Relaxed structures: Pm-3n Nb3Pt(100) on R-3c InF3(10-14)

3 cells of Nb3Pt(100) on 2 of InF3(10-14), with [010] along [1-210]; the film is strained by −0.9% and −1.5% in the plane and +1.1% along its normal. The learned potential PET-MAD placed the film on the substrate, for up to three pairs of terminations. DFT then relaxed up to 6 Å on each side of the interface, with the rest of the substrate held and the rest of the film rigid, and the same atoms of each slab alone.

The interface (84 F, 28 In, 45 Nb and 15 Pt atoms), relaxed in r2SCAN+rVV10:
172
Lattice="5.0827 0 0 0 15.343 0 0 0 46.08" pbc="T T F"
F 1.116 3.408 6.895
F 3.954 7.295 6.932
F 1.116 11.08 6.895
F 3.954 14.966 6.932
In 0.065 2.79 8.399
In 5.019 6.635 8.41
In 0.065 10.462 8.399
In 5.019 14.307 8.41
F 0.828 0.858 8.529
F 4.273 4.696 8.504
F 0.828 8.529 8.529
F 4.273 12.367 8.504
F 3.441 2.084 9.317
F 1.65 5.92 9.316
F 3.441 9.755 9.317
F 1.65 13.592 9.316
F 0.933 3.143 10.254
F 4.158 6.971 10.269
F 0.933 10.815 10.254
F 4.158 14.642 10.269
F 1.75 0.426 11.245
In 2.567 2.33 11.222
F 3.331 4.262 11.24
In 2.513 6.166 11.224
F 1.75 8.097 11.245
In 2.567 10.002 11.222
F 3.331 11.933 11.24
In 2.513 13.838 11.224
F 4.245 1.588 12.167
F 0.838 5.421 12.167
F 4.245 9.259 12.167
F 0.838 13.093 12.167
F 1.673 2.641 13.08
F 3.409 6.476 13.08
F 1.673 10.312 13.08
F 3.409 14.148 13.08
In 0 1.873 14.048
F 4.277 3.791 14.048
In 0 5.709 14.048
F 0.805 7.627 14.048
In 0 9.544 14.048
F 4.277 11.462 14.048
In 0 13.38 14.048
F 0.805 15.298 14.048
F 3.409 1.105 15.016
F 1.673 4.941 15.016
F 3.409 8.777 15.016
F 1.673 12.612 15.016
F 0.868 2.172 15.915
F 4.215 6.008 15.915
F 0.868 9.844 15.915
F 4.215 13.68 15.915
In 2.541 1.405 16.883
F 3.347 3.323 16.883
In 2.541 5.24 16.883
F 1.736 7.158 16.883
In 2.541 9.076 16.883
F 3.347 10.994 16.883
In 2.541 12.912 16.883
F 1.736 14.83 16.883
F 4.215 0.637 17.851
F 0.868 4.473 17.851
F 4.215 8.308 17.851
F 0.868 12.144 17.851
F 1.673 1.704 18.749
F 3.409 5.54 18.749
F 1.673 9.376 18.749
F 3.409 13.211 18.749
In 0 0.936 19.717
F 4.277 2.854 19.717
In 0 4.772 19.717
F 0.805 6.69 19.717
In 0 8.608 19.717
F 4.277 10.526 19.717
In 0 12.444 19.717
F 0.805 14.362 19.717
F 3.409 0.169 20.685
F 1.673 4.004 20.685
F 3.409 7.84 20.685
F 1.673 11.676 20.685
F 0.811 1.186 21.625
F 4.217 5.032 21.561
F 0.884 8.906 21.589
F 4.198 12.767 21.559
F 1.701 6.279 22.422
In 2.537 0.47 22.546
F 3.161 2.418 22.466
In 2.503 4.38 22.536
F 3.267 10.094 22.524
In 2.527 12.018 22.539
F 1.717 13.925 22.546
In 2.577 8.144 22.566
F 4.218 7.174 23.433
F 4.203 15.056 23.588
F 0.903 11.407 23.663
F 0.968 4.048 23.877
F 3.549 4.796 24.25
F 3.542 12.422 24.31
F 1.771 0.624 24.514
F 1.76 8.159 24.486
F 4.45 9.314 24.724
F 4.394 2.206 24.754
In 5.032 7.376 25.348
In 4.949 0.3 25.415
In 4.864 11.221 25.413
In 4.871 4.002 25.629
F 2.151 3.113 26.028
F 2.253 5.934 26.037
F 2.247 10.809 25.99
F 1.318 13.607 26.086
F 3.361 8.423 26.802
F 3.655 13.581 26.833
Nb 2.22 4.545 27.703
Pt 4.767 5.763 27.703
Nb 2.11 12.263 27.683
Nb 2.117 14.82 27.732
Nb 2.15 2.022 27.795
Nb 2.057 7.074 27.816
Nb 2.081 9.756 27.854
Pt 4.675 0.89 27.954
Pt 4.71 10.97 28.026
Nb 4.698 8.354 28.77
Nb 4.713 3.37 28.944
Nb 4.729 13.553 28.884
Pt 2.139 3.283 30.299
Nb 0.889 5.872 30.32
Nb 3.406 5.883 30.254
Pt 2.126 8.431 30.324
Nb 3.411 10.995 30.349
Pt 2.129 13.538 30.268
Nb 0.883 0.719 30.351
Nb 3.41 0.728 30.352
Nb 0.878 10.992 30.4
Nb 4.665 8.425 31.495
Nb 4.67 13.531 31.527
Nb 4.672 3.306 31.575
Pt 4.673 0.751 32.909
Nb 2.132 2.031 32.909
Nb 2.132 4.584 32.909
Pt 4.673 5.865 32.909
Nb 2.132 7.145 32.909
Nb 2.132 9.699 32.909
Pt 4.673 10.979 32.909
Nb 2.132 12.259 32.909
Nb 2.132 14.813 32.909
Nb 4.676 3.307 34.172
Nb 4.676 8.422 34.172
Nb 4.676 13.536 34.172
Nb 0.862 0.746 35.531
Nb 3.408 0.747 35.528
Pt 2.137 3.306 35.459
Nb 0.862 5.86 35.531
Nb 3.408 5.862 35.528
Pt 2.137 8.421 35.459
Nb 0.862 10.975 35.531
Nb 3.408 10.976 35.528
Pt 2.137 13.535 35.459
Nb 4.675 3.299 36.779
Nb 4.675 8.413 36.779
Nb 4.675 13.527 36.779
Nb 2.125 2.05 38.004
Nb 2.129 4.563 38.012
Nb 2.125 7.164 38.004
Nb 2.129 9.678 38.012
Nb 2.125 12.278 38.004
Nb 2.129 14.792 38.012
Pt 4.668 0.738 38.113
Pt 4.668 5.852 38.113
Pt 4.668 10.967 38.113
Nb 4.661 3.289 39.214
Nb 4.661 8.403 39.214
Nb 4.661 13.517 39.214

The strained slab of Pm-3n Nb3Pt(100) alone (45 Nb and 15 Pt atoms), relaxed in r2SCAN+rVV10:
60
Lattice="5.0827 0 0 0 15.343 0 0 0 25.6" pbc="T T F"
Nb 2.077 2.055 7.086
Nb 2.078 4.586 7.086
Nb 2.077 7.17 7.086
Nb 2.078 9.7 7.086
Nb 2.077 12.284 7.086
Nb 2.078 14.815 7.086
Pt 4.612 0.764 7.204
Pt 4.612 5.878 7.204
Pt 4.612 10.992 7.204
Nb 4.633 3.321 8.112
Nb 4.633 8.435 8.112
Nb 4.633 13.549 8.112
Nb 0.836 0.762 9.641
Nb 3.353 0.763 9.643
Pt 2.093 3.319 9.578
Nb 0.836 5.876 9.641
Nb 3.353 5.877 9.643
Pt 2.093 8.434 9.578
Nb 0.836 10.99 9.641
Nb 3.353 10.991 9.643
Pt 2.093 13.548 9.578
Nb 4.632 3.32 10.82
Nb 4.632 8.434 10.82
Nb 4.632 13.549 10.82
Pt 4.63 0.763 12.181
Nb 2.089 2.043 12.181
Nb 2.089 4.597 12.181
Pt 4.63 5.878 12.181
Nb 2.089 7.158 12.181
Nb 2.089 9.711 12.181
Pt 4.63 10.992 12.181
Nb 2.089 12.272 12.181
Nb 2.089 14.826 12.181
Nb 4.633 3.32 13.445
Nb 4.633 8.434 13.445
Nb 4.633 13.549 13.445
Pt 2.093 3.319 14.732
Pt 2.093 8.433 14.732
Pt 2.093 13.548 14.732
Nb 0.819 0.759 14.804
Nb 3.365 0.76 14.801
Nb 0.819 5.873 14.804
Nb 3.365 5.874 14.801
Nb 0.819 10.987 14.804
Nb 3.365 10.989 14.801
Nb 4.632 3.312 16.052
Nb 4.632 8.426 16.052
Nb 4.632 13.54 16.052
Nb 2.082 2.062 17.276
Nb 2.085 4.576 17.284
Nb 2.082 7.177 17.276
Nb 2.085 9.69 17.284
Nb 2.082 12.291 17.276
Nb 2.085 14.805 17.284
Pt 4.625 0.751 17.385
Pt 4.625 5.865 17.385
Pt 4.625 10.979 17.385
Nb 4.618 3.302 18.486
Nb 4.618 8.416 18.486
Nb 4.618 13.53 18.486

The interface (84 F, 28 In, 45 Nb and 15 Pt atoms), relaxed in r2SCAN+rVV10:
172
Lattice="5.0827 0 0 0 15.343 0 0 0 44.8" pbc="T T F"
F 1.116 3.408 6.638
F 1.116 11.08 6.638
F 3.954 7.295 6.676
F 3.954 14.966 6.676
In 0.065 2.79 8.143
In 0.065 10.462 8.143
F 4.273 4.696 8.247
In 5.019 6.635 8.153
F 4.273 12.367 8.247
In 5.019 14.307 8.153
F 0.828 0.858 8.272
F 0.828 8.529 8.272
F 3.441 2.084 9.061
F 1.65 5.92 9.06
F 3.441 9.755 9.061
F 1.65 13.592 9.06
F 0.933 3.143 9.997
F 4.158 6.971 10.012
F 0.933 10.815 9.997
F 4.158 14.642 10.012
F 1.75 0.426 10.989
In 2.567 2.33 10.966
F 3.331 4.262 10.983
In 2.513 6.166 10.968
F 1.75 8.097 10.989
In 2.567 10.002 10.966
F 3.331 11.933 10.983
In 2.513 13.838 10.968
F 4.245 1.588 11.91
F 0.838 5.421 11.91
F 4.245 9.259 11.91
F 0.838 13.093 11.91
F 1.673 2.641 12.823
F 3.409 6.476 12.823
F 1.673 10.312 12.823
F 3.409 14.148 12.823
In 0 1.873 13.792
F 4.277 3.791 13.792
In 0 5.709 13.792
F 0.805 7.627 13.792
In 0 9.544 13.792
F 4.277 11.462 13.792
In 0 13.38 13.792
F 0.805 15.298 13.792
F 3.409 1.105 14.76
F 1.673 4.941 14.76
F 3.409 8.777 14.76
F 1.673 12.612 14.76
F 0.868 2.172 15.658
F 4.215 6.008 15.658
F 0.868 9.844 15.658
F 4.215 13.68 15.658
In 2.541 1.405 16.626
F 3.347 3.323 16.626
In 2.541 5.24 16.626
F 1.736 7.158 16.626
In 2.541 9.076 16.626
F 3.347 10.994 16.626
In 2.541 12.912 16.626
F 1.736 14.83 16.626
F 4.215 0.637 17.594
F 0.868 4.473 17.594
F 4.215 8.308 17.594
F 0.868 12.144 17.594
F 1.673 1.704 18.493
F 3.409 5.54 18.493
F 1.673 9.376 18.493
F 3.409 13.211 18.493
In 0 0.936 19.461
F 4.277 2.854 19.461
In 0 4.772 19.461
F 0.805 6.69 19.461
In 0 8.608 19.461
F 4.277 10.526 19.461
In 0 12.444 19.461
F 0.805 14.362 19.461
F 3.409 0.169 20.429
F 1.673 4.004 20.429
F 3.409 7.84 20.429
F 1.673 11.676 20.429
F 4.067 5.108 21.249
F 0.936 1.236 21.299
F 0.902 8.878 21.346
F 4.143 12.643 21.337
F 1.761 13.95 22.126
F 1.752 6.341 22.236
In 2.673 0.484 22.279
F 3.22 2.494 22.323
In 2.4 4.377 22.313
In 2.652 8.166 22.296
F 3.222 10.134 22.328
In 2.366 12.021 22.347
F 0.512 4.228 23.251
F 4.402 0.04 23.396
F 4.318 7.409 23.375
F 0.717 11.38 23.517
F 1.858 0.411 24.093
F 3.134 4.716 24.226
F 3.183 12.51 24.222
F 1.886 8.193 24.271
F 3.897 9.627 24.841
F 1.372 2.668 24.892
F 3.757 2.112 24.989
F 0.833 13.53 25.098
In 4.841 4.012 25.225
In 0.055 7.843 25.249
In 0.214 0.467 25.305
In 4.717 11.651 25.384
F 0.859 5.826 25.622
F 1.551 10.229 25.783
F 3.352 14.817 25.861
F 3.221 6.585 26.029
Nb 2.665 8.686 26.557
Nb 2.433 2.8 26.66
Nb 2.152 13.402 26.759
Nb 3.551 0.528 27.848
Pt 4.845 3.248 27.933
Nb 1.115 5.683 27.911
Pt 5.076 8.27 27.939
Nb 1.243 10.856 27.876
Nb 3.624 5.766 27.952
Nb 1.052 0.681 28.124
Nb 3.739 10.922 28.133
Pt 4.929 13.381 28.133
Nb 2.476 8.307 29.203
Nb 2.369 3.195 29.263
Nb 2.357 13.441 29.33
Nb 4.92 1.929 30.491
Nb 4.948 4.468 30.541
Pt 2.401 5.758 30.549
Nb 4.96 7.02 30.502
Nb 4.959 9.566 30.508
Pt 2.434 0.645 30.615
Pt 2.375 10.855 30.586
Nb 4.937 12.118 30.59
Nb 4.933 14.709 30.55
Nb 2.391 3.2 31.859
Nb 2.397 8.305 31.854
Nb 2.409 13.414 31.898
Nb 1.129 0.634 33.145
Nb 3.667 0.634 33.145
Pt 4.94 3.192 33.145
Nb 1.129 5.748 33.145
Nb 3.667 5.748 33.145
Pt 4.94 8.306 33.145
Nb 1.129 10.863 33.145
Nb 3.667 10.863 33.145
Pt 4.94 13.421 33.145
Nb 2.395 3.193 34.493
Nb 2.395 8.307 34.493
Nb 2.395 13.422 34.493
Pt 2.397 0.637 35.69
Nb 4.936 1.918 35.699
Nb 4.936 4.479 35.699
Pt 2.397 5.752 35.69
Nb 4.936 7.032 35.699
Nb 4.936 9.593 35.699
Pt 2.397 10.866 35.69
Nb 4.936 12.147 35.699
Nb 4.936 14.707 35.699
Nb 2.392 3.199 37.174
Nb 2.392 8.313 37.174
Nb 2.392 13.428 37.174
Nb 1.158 0.646 38.2
Nb 3.639 0.645 38.201
Pt 4.932 3.201 38.154
Nb 1.158 5.761 38.2
Nb 3.639 5.76 38.201
Pt 4.932 8.316 38.154
Nb 1.158 10.875 38.2
Nb 3.639 10.874 38.201
Pt 4.932 13.43 38.154

The strained slab of Pm-3n Nb3Pt(100) alone (45 Nb and 15 Pt atoms), relaxed in r2SCAN+rVV10:
60
Lattice="5.0827 0 0 0 15.343 0 0 0 25.6" pbc="T T F"
Nb 2.426 3.164 7.082
Nb 2.426 8.278 7.082
Nb 2.426 13.393 7.082
Pt 4.968 3.164 8.127
Pt 4.968 8.279 8.127
Pt 4.968 13.393 8.127
Nb 1.189 0.607 8.292
Nb 3.663 0.607 8.29
Nb 1.189 5.722 8.292
Nb 3.663 5.721 8.29
Nb 1.189 10.836 8.292
Nb 3.663 10.836 8.29
Nb 2.426 3.165 9.554
Nb 2.426 8.279 9.554
Nb 2.426 13.393 9.554
Nb 4.967 1.882 10.788
Nb 4.967 4.447 10.788
Nb 4.967 6.996 10.788
Nb 4.967 9.561 10.788
Nb 4.967 12.11 10.788
Nb 4.967 14.675 10.788
Pt 2.425 0.607 10.879
Pt 2.425 5.722 10.879
Pt 2.425 10.836 10.879
Nb 2.426 3.164 12.162
Nb 2.426 8.278 12.162
Nb 2.426 13.393 12.162
Nb 1.157 0.607 13.417
Nb 3.695 0.607 13.417
Pt 4.967 3.165 13.416
Nb 1.157 5.721 13.417
Nb 3.695 5.721 13.417
Pt 4.967 8.279 13.416
Nb 1.157 10.835 13.417
Nb 3.695 10.836 13.417
Pt 4.967 13.393 13.416
Nb 2.423 3.166 14.765
Nb 2.423 8.28 14.765
Nb 2.423 13.395 14.765
Pt 2.425 0.61 15.962
Nb 4.963 1.891 15.971
Nb 4.964 4.452 15.971
Pt 2.425 5.725 15.962
Nb 4.963 7.005 15.971
Nb 4.964 9.566 15.971
Pt 2.425 10.839 15.962
Nb 4.963 12.12 15.971
Nb 4.964 14.68 15.971
Nb 2.42 3.172 17.446
Nb 2.42 8.286 17.446
Nb 2.42 13.4 17.446
Pt 4.959 3.174 18.426
Pt 4.959 8.288 18.426
Pt 4.959 13.403 18.426
Nb 1.186 0.619 18.473
Nb 3.666 0.618 18.473
Nb 1.186 5.733 18.473
Nb 3.666 5.733 18.473
Nb 1.186 10.848 18.473
Nb 3.666 10.847 18.473
